Relaxed structures from a DFT study of P on Ge's site next to interstitial O in Ge (Fd-3m)

They can include metastable forms and reference structures, such as a clean host or a free molecule. Learned potentials proposed many of the starting structures, and made any amorphous part.

A periodic cell (Ge255OP, charge +1), relaxed in HSE06:
257
Lattice="-11.372 11.372 11.372 11.372 -11.372 11.372 11.372 11.372 -11.372" pbc="T T T"
Ge 8.534 8.531 -8.529
Ge 7.109 7.11 -7.106
Ge 12.792 7.106 -7.107
Ge 9.955 9.976 -7.125
Ge 7.126 12.791 -7.124
Ge 8.525 5.687 -5.683
Ge 14.214 5.686 -5.684
Ge 5.686 8.529 -5.685
Ge 11.375 8.542 -5.698
Ge 8.534 11.376 -5.687
Ge 5.698 14.216 -5.698
Ge 7.102 4.265 -4.259
Ge 12.79 4.266 -4.265
Ge 4.263 7.105 -4.263
Ge 9.951 7.117 -4.274
Ge 7.109 9.951 -4.267
Ge 4.273 12.793 -4.273
Ge 8.526 2.844 -2.842
Ge 14.209 2.846 -2.842
Ge 5.671 5.678 -2.837
Ge 11.37 5.692 -2.849
Ge 17.058 5.682 -2.842
Ge 2.844 8.526 -2.841
Ge 8.529 8.528 -2.847
Ge 5.689 11.374 -2.847
Ge 2.849 14.213 -2.848
Ge 2.842 19.897 -2.841
Ge 7.106 1.424 -1.418
Ge 12.792 1.424 -1.418
Ge 4.249 4.265 -1.393
Ge 9.951 4.266 -1.426
Ge 15.631 4.266 -1.423
Ge 1.429 7.112 -1.398
Ge 7.106 7.105 -1.424
Ge 12.793 7.108 -1.425
Ge 9.95 9.949 -1.422
Ge 4.268 9.954 -1.422
Ge 7.108 12.795 -1.421
Ge 4.264 15.635 -1.423
Ge 1.425 18.472 -1.422
Ge 2.799 0.021 0.009
Ge 8.526 -0.001 0.002
Ge 14.209 0 0.004
Ge 5.69 2.848 0.007
Ge 11.369 2.841 -0.001
Ge 17.045 2.838 -0.004
Ge 8.53 5.686 -0.004
Ge 14.212 5.686 0
Ge 2.946 5.801 0.028
Ge 0.003 8.542 0.004
Ge 11.373 8.528 -0.003
Ge 5.733 8.574 -0.006
Ge 2.844 11.375 -0.004
Ge 8.547 11.39 -0.003
Ge 0.006 14.212 0.008
Ge 5.686 14.216 -0.001
Ge 2.845 17.055 0.003
O 0.965 3.348 0.504
Ge 7.102 -1.417 1.423
Ge 12.79 -1.423 1.424
Ge 4.249 1.449 1.423
Ge 9.951 1.416 1.424
Ge 15.631 1.419 1.424
Ge 21.27 1.373 1.361
Ge 7.115 4.269 1.427
Ge 12.793 4.258 1.416
Ge 18.459 4.263 1.421
Ge -1.418 7.118 1.419
Ge 9.953 7.104 1.416
Ge 1.426 9.96 1.427
Ge 7.137 9.979 1.424
Ge -1.425 12.795 1.426
Ge 4.261 12.797 1.417
Ge 1.423 15.636 1.426
Ge -1.424 18.473 1.425
Ge 1.418 21.305 1.417
Ge 4.347 7.189 1.454
Ge 1.692 4.533 1.691
Ge 8.525 -2.841 2.845
Ge 14.214 -2.842 2.844
Ge 0.025 0.024 2.814
Ge 5.671 0.005 2.837
Ge 11.37 -0.007 2.85
Ge 17.058 0 2.84
Ge 8.53 2.838 2.844
Ge 14.212 2.841 2.845
Ge 11.369 5.674 2.832
Ge 17.049 5.689 2.847
Ge 8.539 8.531 2.836
Ge -0.004 11.375 2.846
Ge 5.684 11.378 2.834
Ge 2.842 14.214 2.844
Ge -0.001 17.055 2.847
Ge 2.845 19.895 2.846
Ge 5.718 5.701 2.86
Ge -0.023 5.758 2.916
Ge 2.855 8.554 2.855
Ge -2.849 14.213 2.851
Ge 2.946 2.87 2.959
Ge 12.796 7.087 4.245
Ge 7.099 12.798 4.25
Ge 7.109 -4.264 4.268
Ge 12.792 -4.265 4.264
Ge 4.263 -1.421 4.263
Ge 9.951 -1.432 4.275
Ge 15.638 -1.423 4.266
Ge 1.429 1.444 4.271
Ge 7.106 1.418 4.263
Ge 12.793 1.417 4.266
Ge -1.418 4.261 4.276
Ge 4.347 4.295 4.347
Ge 9.953 4.258 4.263
Ge 15.635 4.261 4.265
Ge 7.13 7.118 4.276
Ge 1.443 7.151 4.309
Ge 9.957 9.945 4.252
Ge -1.423 9.951 4.266
Ge 4.271 9.968 4.276
Ge -4.274 12.792 4.274
Ge 1.417 12.797 4.265
Ge -1.427 15.636 4.268
Ge 4.26 15.639 4.261
Ge 8.534 -5.687 5.689
Ge 11.375 -2.856 5.7
Ge 5.686 -2.843 5.687
Ge 2.844 0 5.684
Ge 8.529 -0.005 5.686
Ge 14.217 -0.001 5.686
Ge 0.003 2.846 5.7
Ge 5.734 2.836 5.732
Ge 11.373 2.839 5.686
Ge -2.849 5.687 5.687
Ge 2.855 5.697 5.712
Ge 8.539 5.678 5.689
Ge 14.214 5.683 5.687
Ge -5.688 8.53 5.688
Ge 5.685 8.527 5.686
Ge 11.368 8.498 5.656
Ge -0.002 8.553 5.711
Ge -2.847 11.372 5.689
Ge 2.837 11.38 5.689
Ge 8.507 11.355 5.654
Ge -5.7 14.216 5.699
Ge -0.004 14.216 5.688
Ge 5.676 14.211 5.676
Ge 4.266 -4.264 7.107
Ge 9.955 -4.283 7.134
Ge 1.424 -1.419 7.107
Ge 7.109 -1.425 7.109
Ge 12.796 -1.423 7.111
Ge -1.421 1.422 7.113
Ge 4.268 1.42 7.112
Ge 9.95 1.42 7.107
Ge -4.265 4.264 7.109
Ge 1.426 4.269 7.118
Ge 7.137 4.266 7.137
Ge 12.795 4.26 7.107
Ge -7.107 7.106 7.108
Ge -1.423 7.108 7.109
Ge 4.271 7.118 7.126
Ge 9.957 7.094 7.104
Ge 7.102 9.945 7.103
Ge 12.803 9.9 7.058
Ge -4.269 9.952 7.11
Ge 1.423 9.966 7.124
Ge -7.128 12.795 7.13
Ge -1.425 12.794 7.109
Ge 4.255 12.799 7.105
Ge 9.928 12.772 7.059
Ge 7.092 15.639 7.089
Ge 11.304 11.265 8.423
Ge 2.845 -2.844 8.529
Ge 8.534 -2.845 8.534
Ge 0.001 -0.003 8.53
Ge 5.689 -0.005 8.532
Ge 11.373 0 8.527
Ge -2.844 2.845 8.531
Ge 2.844 2.838 8.533
Ge 8.547 2.839 8.548
Ge -5.688 5.686 8.529
Ge -0.004 5.688 8.533
Ge 5.684 5.676 8.536
Ge 11.376 5.679 8.531
Ge -2.848 8.531 8.53
Ge 2.837 8.531 8.538
Ge 8.507 8.496 8.513
Ge -5.691 11.376 8.535
Ge -0.005 11.38 8.538
Ge 5.661 11.356 8.514
Ge 8.482 14.163 8.481
Ge 14.171 -8.52 8.551
Ge 11.397 -5.717 8.554
Ge 9.898 -7.17 9.903
Ge 7.126 -4.282 9.949
Ge 12.795 1.422 9.947
Ge 9.928 9.901 9.93
Ge 7.069 12.776 9.935
Ge 4.273 -1.431 9.951
Ge 9.951 -1.417 9.952
Ge 1.423 1.417 9.952
Ge 7.108 1.42 9.953
Ge -1.425 4.268 9.953
Ge 4.261 4.259 9.955
Ge 9.961 4.263 9.963
Ge -4.275 7.116 9.95
Ge 1.417 7.107 9.955
Ge 7.099 7.092 9.956
Ge 4.255 9.947 9.957
Ge -7.128 9.972 9.953
Ge -1.425 9.951 9.952
P 11.195 -8.774 11.128
Ge 8.482 11.323 11.322
Ge 8.541 -5.715 11.391
Ge 5.698 -2.856 11.374
Ge 2.849 -0.006 11.371
Ge 8.528 0.001 11.375
Ge 0.006 2.849 11.37
Ge 5.686 2.841 11.375
Ge -2.849 5.693 11.372
Ge 2.842 5.685 11.372
Ge 8.529 5.68 11.376
Ge -5.7 8.541 11.374
Ge -0.004 8.53 11.374
Ge 5.676 8.518 11.37
Ge 11.367 8.515 11.367
Ge 4.263 -4.265 12.791
Ge 1.423 -1.423 12.79
Ge 7.107 -1.421 12.794
Ge -1.411 1.433 12.793
Ge 4.264 1.419 12.794
Ge -4.266 4.267 12.791
Ge 1.423 4.268 12.794
Ge 7.106 4.261 12.797
Ge -7.106 7.107 12.794
Ge -1.427 7.11 12.794
Ge 4.259 7.102 12.797
Ge 7.092 9.931 12.797
Ge 8.541 -8.511 14.187
Ge 2.842 -2.843 14.214
Ge 8.523 -2.843 14.217
Ge 0.004 0.001 14.209
Ge 5.684 -0.001 14.216
Ge -2.843 2.846 14.21
Ge 2.845 2.845 14.213
Ge -5.684 5.686 14.217
Ge -0.001 5.689 14.213
Ge 5.688 5.687 14.216
Ge 7.104 -4.265 15.637
Ge 4.265 -1.422 15.636
Ge 1.425 1.42 15.63
Ge -1.424 4.267 15.631
Ge 4.266 4.264 15.637
Ge -0.005 2.837 17.045
Ge 2.842 0.001 17.055
Ge 2.845 5.688 17.053
Ge 1.418 4.259 18.463
Ge 1.337 1.292 21.194

A periodic cell (Ge255OP, charge +1), relaxed in r2SCAN:
257
Lattice="-11.3521 11.3521 11.3521 11.3521 -11.3521 11.3521 11.3521 11.3521 -11.3521" pbc="T T T"
Ge 8.519 8.517 -8.514
Ge 7.096 7.098 -7.094
Ge 12.768 7.094 -7.095
Ge 9.937 9.959 -7.113
Ge 7.111 12.768 -7.111
Ge 8.509 5.678 -5.673
Ge 14.188 5.676 -5.675
Ge 5.675 8.514 -5.675
Ge 11.355 8.527 -5.689
Ge 8.518 11.356 -5.677
Ge 5.686 14.192 -5.688
Ge 7.087 4.258 -4.252
Ge 12.767 4.259 -4.258
Ge 4.254 7.093 -4.256
Ge 9.932 7.104 -4.267
Ge 7.095 9.934 -4.26
Ge 4.264 12.771 -4.266
Ge 7.093 15.608 -4.256
Ge 8.51 2.839 -2.838
Ge 14.184 2.841 -2.838
Ge 5.658 5.668 -2.832
Ge 11.349 5.682 -2.844
Ge 17.027 5.672 -2.838
Ge 2.838 8.512 -2.837
Ge 8.513 8.513 -2.843
Ge 11.352 11.35 -2.837
Ge 5.678 11.355 -2.842
Ge 2.843 14.189 -2.843
Ge 5.673 17.028 -2.838
Ge 2.836 19.862 -2.837
Ge 7.092 1.422 -1.416
Ge 12.768 1.421 -1.417
Ge 4.238 4.257 -1.389
Ge 9.932 4.258 -1.424
Ge 15.603 4.259 -1.422
Ge 1.425 7.101 -1.396
Ge 7.092 7.092 -1.423
Ge 12.769 7.096 -1.423
Ge 4.26 9.937 -1.42
Ge 9.931 9.932 -1.42
Ge 7.095 12.773 -1.419
Ge 4.256 15.608 -1.42
Ge 1.421 18.44 -1.42
Ge 2.793 0.021 0.007
Ge 8.51 0 0.001
Ge 14.184 0 0.003
Ge 5.678 2.844 0.006
Ge 11.348 2.836 -0.002
Ge 17.014 2.834 -0.004
Ge 8.514 5.676 -0.005
Ge 14.186 5.677 -0.001
Ge 2.94 5.793 0.029
Ge 0.002 8.527 0.004
Ge 11.352 8.514 -0.003
Ge 5.724 8.56 -0.006
Ge 2.837 11.355 -0.005
Ge 8.532 11.371 -0.004
Ge 0.005 14.188 0.007
Ge 5.675 14.192 -0.002
Ge 2.839 17.025 0.003
O 1.011 3.32 0.481
Ge 7.087 -1.414 1.42
Ge 12.767 -1.42 1.421
Ge 4.238 1.448 1.419
Ge 9.932 1.414 1.42
Ge 15.603 1.416 1.421
Ge 21.236 1.376 1.361
Ge 12.77 4.25 1.412
Ge 7.101 4.261 1.424
Ge 18.425 4.256 1.418
Ge 9.934 7.092 1.412
Ge 15.606 7.095 1.416
Ge 1.422 9.943 1.424
Ge 7.124 9.963 1.421
Ge -1.423 12.773 1.423
Ge 4.253 12.774 1.414
Ge 1.419 15.609 1.423
Ge -1.422 18.441 1.422
Ge 1.414 21.269 1.414
Ge 4.34 7.179 1.451
Ge 1.69 4.524 1.687
Ge 8.509 -2.836 2.84
Ge 14.188 -2.837 2.838
Ge 0.025 0.024 2.809
Ge 5.658 0.006 2.83
Ge 11.349 -0.006 2.844
Ge 17.027 -0.001 2.835
Ge 8.514 2.833 2.838
Ge 14.186 2.837 2.839
Ge 11.348 5.663 2.825
Ge 17.017 5.68 2.842
Ge 2.848 8.539 2.849
Ge 8.523 8.517 2.83
Ge 14.188 8.514 2.836
Ge -0.005 11.355 2.841
Ge 5.672 11.357 2.829
Ge -2.846 14.189 2.845
Ge 2.836 14.189 2.839
Ge -0.003 17.025 2.841
Ge 2.839 19.861 2.84
Ge -0.029 5.741 2.904
Ge 5.707 5.692 2.855
Ge 2.94 2.867 2.956
Ge 12.773 7.073 4.236
Ge 9.939 9.929 4.244
Ge 7.085 12.775 4.241
Ge 7.096 -4.256 4.26
Ge 12.768 -4.257 4.256
Ge 4.254 -1.418 4.255
Ge 9.932 -1.429 4.267
Ge 15.609 -1.42 4.258
Ge 1.425 1.442 4.263
Ge 7.092 1.415 4.254
Ge 12.769 1.415 4.258
Ge -1.419 4.252 4.269
Ge 4.34 4.288 4.341
Ge 9.934 4.25 4.254
Ge 15.606 4.254 4.257
Ge 1.438 7.133 4.295
Ge 7.117 7.106 4.269
Ge -1.421 9.934 4.258
Ge 4.262 9.95 4.268
Ge -4.268 12.77 4.266
Ge 1.414 12.775 4.258
Ge -1.425 15.609 4.261
Ge 4.252 15.612 4.253
Ge 11.347 8.481 5.643
Ge 8.491 11.335 5.643
Ge 8.519 -5.677 5.679
Ge 11.355 -2.851 5.69
Ge 5.675 -2.838 5.676
Ge 2.838 0.001 5.674
Ge 8.513 -0.005 5.675
Ge 14.191 -0.001 5.675
Ge 0.002 2.841 5.69
Ge 5.724 2.831 5.723
Ge 11.352 2.835 5.676
Ge -2.846 5.678 5.678
Ge 2.848 5.687 5.701
Ge 8.523 5.668 5.679
Ge 14.188 5.674 5.676
Ge -5.68 8.515 5.678
Ge -0.002 8.536 5.698
Ge 5.674 8.513 5.675
Ge -2.844 11.352 5.678
Ge 2.831 11.36 5.679
Ge -5.691 14.191 5.688
Ge -0.005 14.192 5.678
Ge 5.666 14.187 5.666
Ge 12.78 9.879 7.041
Ge 9.909 12.75 7.046
Ge 4.257 -4.257 7.094
Ge 9.937 -4.275 7.121
Ge 1.42 -1.417 7.095
Ge 7.095 -1.422 7.096
Ge 12.772 -1.42 7.098
Ge -1.42 1.419 7.101
Ge 4.26 1.418 7.099
Ge 9.931 1.418 7.094
Ge 1.422 4.261 7.105
Ge 7.124 4.258 7.125
Ge 12.772 4.253 7.094
Ge -7.095 7.093 7.095
Ge -1.421 7.096 7.096
Ge 4.262 7.105 7.112
Ge 9.939 7.082 7.091
Ge -4.263 9.935 7.097
Ge 1.419 9.947 7.109
Ge 7.088 9.928 7.09
Ge -7.116 12.772 7.117
Ge -1.423 12.772 7.096
Ge 4.247 12.777 7.092
Ge 7.08 15.611 7.077
Ge 11.282 11.24 8.402
Ge 14.145 -8.507 8.535
Ge 11.377 -5.705 8.539
Ge 2.839 -2.839 8.513
Ge 8.518 -2.84 8.518
Ge 5.678 -0.005 8.517
Ge 11.352 0.001 8.512
Ge -2.84 2.841 8.516
Ge 2.837 2.833 8.518
Ge 8.532 2.834 8.533
Ge -0.005 5.678 8.517
Ge 5.672 5.666 8.52
Ge 11.356 5.669 8.516
Ge -2.844 8.516 8.514
Ge 2.831 8.517 8.522
Ge 8.491 8.481 8.498
Ge 5.652 11.337 8.5
Ge -5.682 11.357 8.519
Ge -0.006 11.359 8.521
Ge 8.469 14.141 8.469
Ge 9.884 -7.153 9.89
Ge 7.111 -4.273 9.93
Ge 4.264 -1.428 9.933
Ge 9.932 -1.414 9.934
Ge 1.419 1.414 9.934
Ge 7.095 1.419 9.936
Ge 12.771 1.42 9.929
Ge -1.423 4.261 9.935
Ge 4.253 4.252 9.937
Ge 9.943 4.256 9.945
Ge -4.268 7.103 9.932
Ge 1.414 7.096 9.937
Ge 7.085 7.079 9.938
Ge -1.423 9.934 9.934
Ge 4.247 9.93 9.939
Ge 9.909 9.884 9.912
Ge -7.116 9.954 9.935
Ge 7.057 12.755 9.917
P 11.183 -8.761 11.105
Ge 0.005 2.845 11.35
Ge 5.666 8.504 11.349
Ge 11.346 8.5 11.347
Ge 8.469 11.307 11.303
Ge 8.523 -5.703 11.371
Ge 5.686 -2.851 11.354
Ge 2.843 -0.006 11.351
Ge 8.512 0.001 11.355
Ge 5.675 2.836 11.354
Ge -2.846 5.683 11.351
Ge 2.836 5.676 11.351
Ge 8.513 5.67 11.356
Ge -5.691 8.526 11.353
Ge -0.005 8.515 11.354
Ge 9.933 -4.245 12.767
Ge 1.419 -1.421 12.767
Ge 7.093 -1.418 12.771
Ge -1.409 1.431 12.77
Ge 4.256 1.417 12.771
Ge -4.26 4.26 12.768
Ge 1.42 4.261 12.771
Ge 7.092 4.254 12.774
Ge -7.095 7.094 12.771
Ge -1.425 7.098 12.771
Ge 4.252 7.091 12.774
Ge 7.08 9.915 12.774
Ge 8.523 -8.496 14.164
Ge 8.506 -2.837 14.192
Ge 0.003 0.002 14.184
Ge 5.673 0 14.19
Ge -2.839 2.842 14.184
Ge 2.839 2.841 14.187
Ge -5.675 5.676 14.192
Ge -0.003 5.679 14.187
Ge 5.677 5.678 14.191
Ge 7.09 -4.257 15.609
Ge 4.257 -1.42 15.607
Ge 1.421 1.418 15.602
Ge -1.422 4.26 15.604
Ge 4.257 4.257 15.609
Ge 2.836 0 17.024
Ge -0.006 2.833 17.015
Ge 2.839 5.678 17.023
Ge 1.414 4.252 18.431
Ge 1.335 1.28 21.146
